Relaxed structures: Fm-3m BaF2(110) on I-42d AgGaTe2(110)

2 cells of BaF2(110) on 1 of AgGaTe2(110), with [1-12] along [1-11]; the film is strained by +2.7% and −2.0% in the plane and −0.1% along its normal. The learned potential PET-MAD placed the film on the substrate, for up to three pairs of terminations. DFT then relaxed up to 6 Å on each side of the interface, with the rest of the substrate held and the rest of the film rigid, and the same atoms of each slab alone.

The interface (10 Ag, 18 Ba, 36 F, 10 Ga and 20 Te atoms), relaxed in r2SCAN+rVV10:
94
Lattice="7.5084 0 0 -2.1894 7.1821 0 0 0 53.76" pbc="T T F"
Te -1.161 6.201 6.537
Te 3.776 2.854 7.147
Ga 6.065 3.987 7.684
Ag 3.167 0.155 7.76
Ag -1.96 6.928 9.092
Te 0.125 2.63 9.258
Ga 2.579 3.597 9.35
Te 2.801 6.217 9.458
Te 3.825 2.63 11.482
Ga 3.754 0 11.561
Ag -1.095 3.591 11.561
Te -0.93 6.348 11.64
Te 2.824 6.348 13.716
Ga 0 0 13.796
Ag 2.659 3.591 13.796
Te 0.07 2.63 13.875
Ag 3.754 0 16.03
Ga -1.095 3.591 16.03
Te -1.024 6.221 15.951
Te 3.919 2.757 16.109
Te 0.165 2.757 18.185
Ag 0 0 18.264
Ga 2.659 3.591 18.264
Te 2.73 6.221 18.343
Te 3.825 2.63 20.419
Ga 3.754 0 20.498
Ag -1.095 3.591 20.498
Te -0.93 6.348 20.578
Ag 2.597 3.581 22.702
Te 2.834 6.346 22.672
Ga -2.17 7.166 22.735
Te 0 2.613 22.841
Te -0.86 6.187 24.806
Ga 6.274 3.578 24.957
Te 3.786 2.723 25.051
Ag 1.89 7.115 25.185
Ag 7.054 0.079 26.51
Ga 2.379 3.741 27.03
Te -0.07 2.762 27.155
Te 2.682 6.196 27.658
F 3.018 2.917 28.588
Ba 5.302 4.293 29.83
Ba 2.537 0.52 29.864
F 0.209 5.117 29.977
F -2.08 6.893 29.959
F 4.588 1.933 30.523
F 1.378 1.589 31.94
F 3.975 5.086 31.919
Ba 6.282 0.664 31.954
F -1.003 3.373 32.022
Ba 1.465 4.231 32.026
F 1.569 6.841 32.033
F 5.344 6.919 34.143
Ba 2.559 0.648 34.159
F 5.084 1.552 34.181
F 2.694 3.325 34.186
Ba 5.215 4.231 34.151
F 0.25 5.133 34.163
Ba 6.311 0.643 36.339
F 1.332 1.553 36.339
F 6.443 3.326 36.338
Ba 1.462 4.234 36.339
F 3.991 5.144 36.339
F 1.594 6.917 36.338
Ba 2.557 0.643 38.513
F 5.086 1.553 38.513
F 2.689 3.326 38.512
Ba 5.216 4.234 38.513
F 0.237 5.144 38.513
F 5.348 6.917 38.512
Ba 6.311 0.643 40.687
F 1.332 1.553 40.687
F 6.443 3.326 40.686
Ba 1.462 4.234 40.687
F 3.991 5.144 40.687
F 1.594 6.917 40.686
Ba 2.557 0.642 42.849
Ba 5.216 4.233 42.849
F 5.093 1.546 42.881
F 2.688 3.329 42.88
F 0.244 5.138 42.881
F 5.347 6.92 42.88
F 1.343 1.542 45.047
F 6.435 3.334 45.046
F 4.003 5.133 45.047
F 1.586 6.925 45.046
Ba 6.31 0.641 45.115
Ba 1.462 4.232 45.115
Ba 2.557 0.64 47.093
Ba 5.217 4.231 47.093
F 5.004 1.61 47.164
F 2.778 3.26 47.16
F 0.155 5.201 47.164
F -2.071 6.852 47.16

The strained slab of Fm-3m BaF2(110) alone (18 Ba and 36 F atoms), relaxed in r2SCAN+rVV10:
54
Lattice="7.5084 0 0 -2.1894 7.1821 0 0 0 30.72" pbc="T T F"
F 5.026 1.599 6.72
F 2.775 3.266 6.722
F 0.176 5.191 6.72
F -2.074 6.857 6.721
Ba 2.569 0.638 6.778
Ba 5.229 4.229 6.778
Ba 6.322 0.638 8.771
F 1.353 1.539 8.833
F 6.444 3.33 8.833
Ba 1.474 4.229 8.771
F 4.013 5.13 8.833
F 1.595 6.92 8.834
Ba 2.567 0.638 11.028
F 5.1 1.545 11.002
F 2.697 3.325 11.003
Ba 5.227 4.23 11.028
F 0.251 5.136 11.002
F 5.356 6.916 11.003
Ba 6.322 0.639 13.189
F 1.342 1.549 13.188
F 6.454 3.322 13.188
Ba 1.473 4.23 13.189
F 4.002 5.14 13.188
F 1.605 6.913 13.188
Ba 2.567 0.639 15.363
F 5.096 1.549 15.363
F 2.699 3.322 15.362
Ba 5.227 4.23 15.363
F 0.247 5.14 15.363
F 5.359 6.913 15.362
Ba 6.322 0.639 17.537
F 1.342 1.549 17.537
F 6.454 3.322 17.536
Ba 1.473 4.23 17.537
F 4.002 5.14 17.537
F 1.605 6.913 17.536
Ba 2.567 0.638 19.699
F 5.103 1.543 19.731
F 2.698 3.325 19.73
Ba 5.227 4.229 19.699
F 0.254 5.134 19.731
F 5.358 6.917 19.73
F 1.354 1.538 21.897
F 6.445 3.33 21.896
F 4.013 5.13 21.897
F 1.596 6.921 21.896
Ba 6.321 0.637 21.965
Ba 1.472 4.228 21.965
Ba 2.568 0.636 23.943
Ba 5.227 4.227 23.943
F 5.014 1.606 24.014
F 2.788 3.257 24.011
F 0.165 5.197 24.014
F -2.061 6.848 24.011
